Relaxed structures: P63/mmc LaSeF(10-10) on F-43m CuCl(110)

3 cells of LaSeF(10-10) on 5 of CuCl(110), with [1-21-3] along [1-11]; the film is strained by +0.9% and −3.8% in the plane and +1.2% along its normal. The learned potential PET-MAD placed the film on the substrate, for up to three pairs of terminations. DFT then relaxed up to 6 Å on each side of the interface, with the rest of the substrate held and the rest of the film rigid, and the same atoms of each slab alone.

The interface (60 Cl, 60 Cu, 30 F, 30 La and 30 Se atoms), relaxed in r2SCAN+rVV10:
210
Lattice="-7.5365 5.3291 0 -3.7683 -10.6583 0 0 0 56" pbc="T T F"
Cl -7.525 -7.037 7.079
Cl -3.757 -7.037 7.079
Cl -7.525 -1.708 7.079
Cl -3.757 -1.708 7.079
Cl -7.525 3.621 7.079
Cu -5.638 -7.792 8.145
Cu -9.406 -2.463 8.145
Cu -5.638 -2.463 8.145
Cu -1.87 -2.463 8.145
Cu -5.638 2.866 8.145
Cu -7.521 -6.175 9.116
Cu -3.753 -6.175 9.116
Cu -7.521 -0.846 9.116
Cu -3.753 -0.846 9.116
Cu -7.521 4.483 9.116
Cl -9.414 -4.489 9.219
Cl -5.646 -4.489 9.219
Cl -1.877 -4.489 9.219
Cl -5.646 0.84 9.219
Cl -1.877 0.84 9.219
Cu -5.656 -8.116 10.686
Cu -9.425 -2.787 10.686
Cu -5.656 -2.787 10.686
Cu -1.888 -2.787 10.686
Cu -5.656 2.542 10.686
Cl -7.537 -6.875 11.252
Cl -3.769 -6.875 11.252
Cl -7.537 -1.546 11.252
Cl -3.769 -1.546 11.252
Cl -7.537 3.783 11.252
Cu -7.537 -5.329 12.94
Cu -3.768 -5.329 12.94
Cl -9.421 -3.997 12.94
Cl -5.652 -3.997 12.94
Cl -1.884 -3.997 12.94
Cu -7.537 0 12.94
Cu -3.768 0 12.94
Cu 0 0 12.94
Cl -5.652 1.332 12.94
Cl -1.884 1.332 12.94
Cu -5.652 -7.994 14.824
Cl -7.537 -6.661 14.824
Cl -3.768 -6.661 14.824
Cu -9.421 -2.665 14.824
Cu -5.652 -2.665 14.824
Cu -1.884 -2.665 14.824
Cl -7.537 -1.332 14.824
Cl -3.768 -1.332 14.824
Cu -5.652 2.665 14.824
Cl -7.537 3.997 14.824
Cu -7.537 -5.329 16.708
Cu -3.768 -5.329 16.708
Cl -9.421 -3.997 16.708
Cl -5.652 -3.997 16.708
Cl -1.884 -3.997 16.708
Cu -7.537 0 16.708
Cu -3.768 0 16.708
Cu 0 0 16.708
Cl -5.652 1.332 16.708
Cl -1.884 1.332 16.708
Cu -5.652 -7.994 18.592
Cl -7.537 -6.661 18.592
Cl -3.768 -6.661 18.592
Cu -9.421 -2.665 18.592
Cu -5.652 -2.665 18.592
Cu -1.884 -2.665 18.592
Cl -7.537 -1.332 18.592
Cl -3.768 -1.332 18.592
Cu -5.652 2.665 18.592
Cl -7.537 3.997 18.592
Cu -7.537 -5.329 20.477
Cu -3.768 -5.329 20.477
Cl -9.421 -3.997 20.477
Cl -5.652 -3.997 20.477
Cl -1.884 -3.997 20.477
Cu -7.537 0 20.477
Cu -3.768 0 20.477
Cu 0 0 20.477
Cl -5.652 1.332 20.477
Cl -1.884 1.332 20.477
Cu -5.652 -7.994 22.361
Cl -7.537 -6.661 22.361
Cl -3.768 -6.661 22.361
Cu -9.421 -2.665 22.361
Cu -5.652 -2.665 22.361
Cu -1.884 -2.665 22.361
Cl -7.537 -1.332 22.361
Cl -3.768 -1.332 22.361
Cu -5.652 2.665 22.361
Cl -7.537 3.997 22.361
Cl -9.393 -4.227 24.045
Cl -5.674 -4.218 24.016
Cl -5.684 1.091 24.007
Cl -1.934 1.086 24.049
Cl -1.905 -4.181 24.086
Cu -7.596 -5.583 24.58
Cu -3.887 -5.444 24.618
Cu -3.877 -0.164 24.608
Cu -0.038 -0.097 24.573
Cu -7.657 -0.168 24.686
Cu -4.958 -8.503 25.968
Cl -7.344 -1.949 26.033
Cl -7.178 -7.207 26.052
Cl -3.303 -7.026 26.109
Cu -5.346 -3.486 26.13
Cl -3.656 -1.815 26.097
Cu -6.159 1.4 26.135
Cl -7.41 3.55 26.07
Cu -8.823 -3.852 26.174
Cu -1.384 -3.685 26.221
Cu -6.812 -5.322 27.11
Cu -3.745 -5.122 27.208
Cu -10.999 -4.974 27.155
Cu -4.251 0.005 27.266
Cu -7.667 -0.273 27.493
Cl -1.903 0.764 27.597
Cl -8.988 -4.739 28.185
Cl -1.851 -4.324 28.294
Cl -5.42 -4.1 28.337
Cl -5.861 1.227 28.301
F -7.535 -1.641 29.227
F -3.753 -8.73 29.434
F -3.717 -0.384 29.403
La -9.4 -2.688 30.618
La -1.827 0.836 30.635
La -5.629 -0.961 30.66
Se -10.359 -5.431 31.722
Se -6.612 -3.64 31.734
Se -4.622 1.765 31.727
Se -4.685 -7.075 31.794
Se -2.777 -1.887 31.834
Se -8.427 0 31.786
La -7.499 -6.266 33.02
La -3.729 -4.484 33.047
F -9.396 -2.717 33.007
F -5.618 -0.938 33.031
F -1.84 0.847 33.025
La -7.506 2.617 33.029
La -3.736 -8.924 34.247
La -7.512 -1.822 34.249
La -3.723 -0.049 34.249
F -5.613 3.503 34.237
F -5.64 -5.343 34.258
F -1.834 -3.62 34.279
Se -6.559 -8.032 35.473
Se -2.799 -6.265 35.478
Se -8.453 -4.488 35.472
Se -4.674 -2.709 35.481
Se -0.9 -0.935 35.477
Se -6.553 0.844 35.476
F -3.735 -8.926 36.717
La -5.617 -5.373 36.701
La -1.848 -3.597 36.701
F -7.503 -1.821 36.717
F -3.735 -0.044 36.717
La -5.617 3.509 36.701
F -7.5 -6.261 37.932
F -3.732 -4.485 37.932
La -9.385 -2.709 37.947
La -5.617 -0.932 37.947
La -1.849 0.844 37.947
F -7.5 2.621 37.932
Se -4.671 -7.148 39.167
Se -10.324 -5.373 39.167
Se -6.556 -3.597 39.167
Se -2.788 -1.82 39.167
Se -8.439 -0.043 39.167
Se -4.671 1.734 39.167
La -7.501 -6.262 40.388
La -3.732 -4.485 40.388
F -9.387 -2.709 40.403
F -5.619 -0.932 40.403
F -1.85 0.844 40.403
La -7.501 2.62 40.388
La -3.733 -8.926 41.633
F -5.616 -5.373 41.618
F -1.848 -3.597 41.618
La -7.501 -1.82 41.633
La -3.733 -0.044 41.633
F -5.616 3.509 41.618
Se -8.443 -4.485 42.849
Se -4.674 -2.709 42.849
Se -0.906 -0.933 42.849
Se -6.557 -8.04 42.851
Se -2.789 -6.264 42.851
Se -6.557 0.842 42.851
F -3.736 -8.926 44.063
La -5.615 -5.371 44.084
La -1.846 -3.595 44.084
F -7.504 -1.82 44.063
F -3.736 -0.044 44.063
La -5.615 3.51 44.084
F -7.499 -6.258 45.311
F -3.731 -4.481 45.311
La -9.39 -2.71 45.312
La -5.622 -0.934 45.312
La -1.853 0.842 45.312
F -7.499 2.624 45.311
Se -4.69 -7.199 46.536
Se -10.307 -5.328 46.536
Se -6.539 -3.551 46.536
Se -2.771 -1.775 46.536
Se -8.459 -0.093 46.536
Se -4.69 1.683 46.536
La -7.508 -6.267 47.693
La -3.74 -4.49 47.693
La -7.508 2.615 47.693
F -5.625 -5.376 48.929
F -1.857 -3.6 48.929
F -5.625 3.506 48.929

The strained slab of P63/mmc LaSeF(10-10) alone (30 F, 30 La and 30 Se atoms), relaxed in r2SCAN+rVV10:
90
Lattice="-7.5365 5.3291 0 -3.7683 -10.6583 0 0 0 33.6" pbc="T T F"
F -3.735 -8.922 7.033
F -7.504 -1.819 7.032
F -3.737 -0.04 7.032
La -9.389 -2.705 8.272
La -5.62 -0.928 8.272
La -1.852 0.848 8.272
Se -4.662 -7.089 9.402
Se -10.338 -5.424 9.402
Se -6.569 -3.647 9.402
Se -2.801 -1.871 9.402
Se -8.43 0.017 9.402
Se -4.662 1.794 9.402
F -9.384 -2.703 10.644
F -5.616 -0.926 10.644
F -1.848 0.85 10.644
La -7.499 -6.256 10.673
La -3.731 -4.48 10.673
La -7.499 2.626 10.673
La -3.731 -8.921 11.881
F -5.614 -5.37 11.899
F -1.847 -3.592 11.899
La -7.5 -1.815 11.881
La -3.731 -0.039 11.881
F -5.614 3.512 11.899
Se -6.556 -8.032 13.105
Se -2.788 -6.256 13.105
Se -8.442 -4.479 13.105
Se -4.674 -2.703 13.105
Se -0.906 -0.926 13.105
Se -6.556 0.849 13.105
F -3.732 -8.92 14.349
La -5.614 -5.368 14.334
La -1.846 -3.591 14.334
F -7.5 -1.815 14.349
F -3.732 -0.038 14.349
La -5.614 3.514 14.334
F -7.498 -6.255 15.564
F -3.729 -4.479 15.564
La -9.383 -2.703 15.579
La -5.614 -0.926 15.579
La -1.846 0.85 15.579
F -7.498 2.626 15.564
Se -4.668 -7.142 16.799
Se -10.321 -5.367 16.799
Se -6.553 -3.591 16.799
Se -2.785 -1.814 16.799
Se -8.437 -0.037 16.799
Se -4.668 1.74 16.799
La -7.498 -6.256 18.02
La -3.73 -4.479 18.02
F -9.384 -2.703 18.035
F -5.616 -0.927 18.035
F -1.848 0.85 18.035
La -7.498 2.626 18.02
La -3.73 -8.92 19.265
F -5.614 -5.367 19.25
F -1.845 -3.591 19.25
La -7.499 -1.815 19.265
La -3.73 -0.038 19.265
F -5.614 3.514 19.25
Se -6.554 -8.034 20.483
Se -2.786 -6.258 20.483
Se -8.44 -4.48 20.481
Se -4.672 -2.703 20.481
Se -0.903 -0.927 20.481
Se -6.554 0.847 20.483
F -3.734 -8.92 21.695
La -5.612 -5.366 21.715
La -1.844 -3.589 21.715
F -7.502 -1.815 21.695
F -3.734 -0.038 21.695
La -5.612 3.516 21.715
F -7.496 -6.252 22.943
F -3.728 -4.476 22.943
La -9.387 -2.705 22.944
La -5.619 -0.928 22.944
La -1.851 0.848 22.944
F -7.496 2.63 22.943
Se -4.688 -7.193 24.168
Se -10.305 -5.322 24.168
Se -6.536 -3.546 24.168
Se -2.768 -1.769 24.168
Se -8.456 -0.087 24.168
Se -4.688 1.689 24.168
La -7.506 -6.261 25.325
La -3.738 -4.485 25.325
La -7.506 2.621 25.325
F -5.622 -5.37 26.561
F -1.854 -3.594 26.561
F -5.622 3.511 26.561
